Relaxed structures: Fm-3m AgCl(100) on R-3 CaSnO3(0001)

5 cells of AgCl(100) on 3 of CaSnO3(0001), with [001] along [1-210]; the film is strained by +4.0% and +0.0% in the plane and −1.6% along its normal. The learned potential PET-MAD placed the film on the substrate, for up to three pairs of terminations. DFT then relaxed up to 6 Å on each side of the interface, with the rest of the substrate held and the rest of the film rigid, and the same atoms of each slab alone.

The interface (40 Ag, 24 Ca, 40 Cl, 72 O and 24 Sn atoms), relaxed in r2SCAN+rVV10:
200
Lattice="5.5036 0 0 -2.7518 14.2987 0 0 0 53.76" pbc="T T F"
Ca 0.001 -0.001 6.706
Ca 2.753 4.766 6.706
Ca 0.001 9.532 6.706
O 3.435 0.041 7.373
O 1.07 1.768 7.375
O 3.751 2.955 7.376
O 0.683 4.807 7.373
O 3.822 6.534 7.375
O 0.999 7.722 7.376
O 3.435 9.573 7.373
O 1.07 11.301 7.375
O -1.753 12.488 7.376
Sn 0.001 3.176 8.397
Sn 2.753 7.942 8.397
Sn 0.001 12.709 8.397
Sn 2.752 1.588 8.612
Sn 0.001 6.354 8.612
Sn 2.752 11.12 8.612
O 4.527 1.83 9.682
O 1.655 3.001 9.683
O -0.673 4.697 9.684
O 1.775 6.596 9.682
O -1.096 7.768 9.683
O 2.079 9.463 9.684
O -0.977 11.362 9.682
O 1.655 12.534 9.683
O -0.673 14.229 9.684
Ca 2.753 4.765 10.632
Ca 0.001 9.531 10.632
Ca -2.75 14.297 10.632
Ca 0 3.178 11.51
Ca 2.752 7.944 11.51
Ca 0 12.71 11.51
O 3.876 0.171 12.447
O 0.962 1.324 12.447
O 3.418 3.271 12.447
O 1.124 4.937 12.447
O 3.713 6.091 12.447
O 0.666 8.037 12.447
O -1.628 9.703 12.447
O 0.962 10.857 12.447
O -2.086 12.804 12.447
Sn 2.752 1.589 13.421
Sn 0 6.355 13.421
Sn 2.752 11.121 13.421
Sn 0 0 13.801
Sn 2.752 4.766 13.801
Sn 0 9.533 13.801
O 1.79 0.264 14.775
O 4.379 1.418 14.775
O 2.086 3.084 14.775
O -0.962 5.031 14.775
O 1.628 6.184 14.775
O -0.666 7.85 14.775
O 1.79 9.797 14.775
O -1.124 10.951 14.775
O 2.086 12.616 14.775
Ca 0 3.178 15.712
Ca 2.752 7.944 15.712
Ca 0 12.71 15.712
Ca 2.752 1.589 16.595
Ca 0 6.355 16.595
Ca 2.752 11.121 16.595
O 0.666 1.683 17.532
O 3.876 3.348 17.532
O 0.962 4.502 17.532
O 3.418 6.449 17.532
O 1.124 8.114 17.532
O 3.713 9.268 17.532
O 0.666 11.215 17.532
O -1.628 12.881 17.532
O 0.962 14.034 17.532
Sn 0 0 18.505
Sn 2.752 4.766 18.505
Sn 0 9.533 18.505
Sn 0 3.178 18.886
Sn 2.752 7.944 18.886
Sn 0 12.71 18.886
O 4.838 1.495 19.859
O 1.79 3.442 19.859
O 4.38 4.596 19.859
O 2.086 6.261 19.859
O -0.962 8.208 19.859
O 1.628 9.362 19.859
O -0.666 11.027 19.859
O 1.79 12.974 19.859
O -1.124 14.128 19.859
Ca 2.741 1.601 20.793
Ca 0.008 6.356 20.775
Ca 2.75 11.112 20.778
Ca 2.72 14.286 21.635
Ca 2.771 4.796 21.695
Ca 0.021 9.516 21.713
O 3.393 9.613 22.532
O 3.721 2.886 22.574
O 0.663 4.84 22.562
O 3.916 6.557 22.602
O 1.019 7.639 22.579
O 1.099 11.345 22.597
O 1.091 1.685 22.656
O 3.513 0.04 22.795
O -1.831 12.581 22.756
Sn -0.002 3.205 23.593
Sn 2.782 7.931 23.61
Sn -0.011 12.659 23.766
Sn 2.748 1.611 23.948
Sn 0.046 6.366 23.932
Sn 2.724 11.055 23.899
O 2.004 9.399 24.829
O -1.015 11.238 24.848
O 4.516 1.915 24.944
O 1.657 3.065 24.855
O -0.705 4.713 24.861
O 1.858 6.507 24.89
O -1.009 7.863 24.896
O 1.609 12.311 25.08
O -0.592 14.274 25.069
Ca 2.694 14.216 25.282
Ca 2.805 4.708 25.834
Ca 0.069 9.656 25.913
Ag 3.103 7.776 26.766
Ag -0.078 2.942 26.866
Ag -0.237 14.27 27.473
Ag 2.034 11.849 27.769
Cl 5.141 0.338 27.937
Cl 2.461 2.814 27.928
Cl -1.033 5.846 27.884
Cl -0.77 11.715 27.924
Cl 1.665 9.181 28.131
Ag 0.864 4.539 28.985
Cl 2.199 0.15 30.578
Ag -0.665 11.615 30.613
Cl 2.073 11.821 30.635
Ag 4.963 0.242 30.676
Cl -0.562 3.056 30.686
Cl 1.982 6.103 30.683
Ag -0.849 6.228 30.66
Cl -0.859 8.887 30.699
Ag 1.901 8.993 30.734
Ag 2.286 2.788 30.76
Ag 2.046 0.305 33.362
Cl 4.797 0.305 33.362
Cl 2.046 3.165 33.362
Ag 4.797 3.165 33.362
Cl -0.706 6.024 33.362
Ag 2.046 6.024 33.362
Ag -0.706 8.884 33.362
Cl 2.046 8.884 33.362
Cl -0.706 11.744 33.362
Ag 2.046 11.744 33.362
Cl 2.046 0.305 36.07
Ag 4.797 0.305 36.07
Ag 2.046 3.165 36.07
Cl 4.797 3.165 36.07
Ag -0.706 6.024 36.07
Cl 2.046 6.024 36.07
Cl -0.706 8.884 36.07
Ag 2.046 8.884 36.07
Ag -0.706 11.744 36.07
Cl 2.046 11.744 36.07
Ag 2.046 0.305 38.778
Cl 4.797 0.305 38.778
Cl 2.046 3.165 38.778
Ag 4.797 3.165 38.778
Cl -0.706 6.024 38.778
Ag 2.046 6.024 38.778
Ag -0.706 8.884 38.778
Cl 2.046 8.884 38.778
Cl -0.706 11.744 38.778
Ag 2.046 11.744 38.778
Cl 2.046 0.305 41.485
Ag 4.797 0.305 41.485
Ag 2.046 3.165 41.485
Cl 4.797 3.165 41.485
Ag -0.706 6.024 41.485
Cl 2.046 6.024 41.485
Cl -0.706 8.884 41.485
Ag 2.046 8.884 41.485
Ag -0.706 11.744 41.485
Cl 2.046 11.744 41.485
Cl 4.814 0.317 44.158
Cl 2.062 3.177 44.158
Cl -0.69 6.037 44.158
Cl 2.062 8.897 44.158
Cl -0.69 11.756 44.158
Ag 2.062 0.316 44.279
Ag 4.814 3.176 44.279
Ag 2.062 6.036 44.279
Ag -0.69 8.896 44.279
Ag 2.062 11.755 44.279
Ag 4.806 0.314 46.825
Ag 2.054 3.173 46.825
Ag -0.698 6.033 46.825
Ag 2.054 8.893 46.825
Ag -0.698 11.752 46.825
Cl 2.053 0.319 47.019
Cl 4.804 3.179 47.019
Cl 2.053 6.038 47.019
Cl -0.699 8.898 47.019
Cl 2.053 11.758 47.019

The strained slab of Fm-3m AgCl(100) alone (40 Ag and 40 Cl atoms), relaxed in r2SCAN+rVV10:
80
Lattice="5.5036 0 0 -2.7518 14.2987 0 0 0 33.6" pbc="T T F"
Cl 1.627 2.618 7.243
Cl 4.385 5.488 7.248
Cl 1.627 14.066 7.25
Cl 1.639 8.359 7.256
Cl -1.12 11.214 7.252
Ag 4.299 2.415 7.602
Ag 1.557 5.264 7.598
Ag -1.19 8.137 7.596
Ag 1.555 11.01 7.592
Ag -1.204 13.863 7.599
Ag 4.806 0.322 9.912
Ag 2.052 3.182 9.909
Ag -0.706 6.046 9.912
Ag 2.048 8.904 9.916
Ag -0.702 11.762 9.912
Cl 2.046 0.334 10.087
Cl 4.796 3.191 10.084
Cl 2.038 6.045 10.084
Cl -0.713 8.908 10.086
Cl 2.041 11.77 10.088
Ag 2.039 0.309 12.737
Cl 4.791 0.309 12.737
Cl 2.039 3.168 12.737
Ag 4.791 3.168 12.737
Cl -0.713 6.028 12.737
Ag 2.039 6.028 12.737
Ag -0.713 8.888 12.737
Cl 2.039 8.888 12.737
Cl -0.713 11.748 12.737
Ag 2.039 11.748 12.737
Cl 2.039 0.309 15.445
Ag 4.791 0.309 15.445
Ag 2.039 3.168 15.445
Cl 4.791 3.168 15.445
Ag -0.713 6.028 15.445
Cl 2.039 6.028 15.445
Cl -0.713 8.888 15.445
Ag 2.039 8.888 15.445
Ag -0.713 11.748 15.445
Cl 2.039 11.748 15.445
Ag 2.039 0.309 18.152
Cl 4.791 0.309 18.152
Cl 2.039 3.168 18.152
Ag 4.791 3.168 18.152
Cl -0.713 6.028 18.152
Ag 2.039 6.028 18.152
Ag -0.713 8.888 18.152
Cl 2.039 8.888 18.152
Cl -0.713 11.748 18.152
Ag 2.039 11.748 18.152
Cl 2.039 0.309 20.86
Ag 4.791 0.309 20.86
Ag 2.039 3.168 20.86
Cl 4.791 3.168 20.86
Ag -0.713 6.028 20.86
Cl 2.039 6.028 20.86
Cl -0.713 8.888 20.86
Ag 2.039 8.888 20.86
Ag -0.713 11.748 20.86
Cl 2.039 11.748 20.86
Cl 4.807 0.321 23.533
Cl 2.055 3.181 23.533
Cl -0.697 6.041 23.533
Cl 2.055 8.9 23.533
Cl -0.697 11.76 23.533
Ag 2.055 0.32 23.654
Ag 4.807 3.18 23.654
Ag 2.055 6.04 23.654
Ag -0.697 8.899 23.654
Ag 2.055 11.759 23.654
Ag 4.799 0.317 26.2
Ag 2.047 3.177 26.2
Ag -0.705 6.037 26.2
Ag 2.047 8.896 26.2
Ag -0.705 11.756 26.2
Cl 2.046 0.323 26.394
Cl 4.798 3.182 26.394
Cl 2.046 6.042 26.394
Cl -0.706 8.902 26.394
Cl 2.046 11.762 26.394
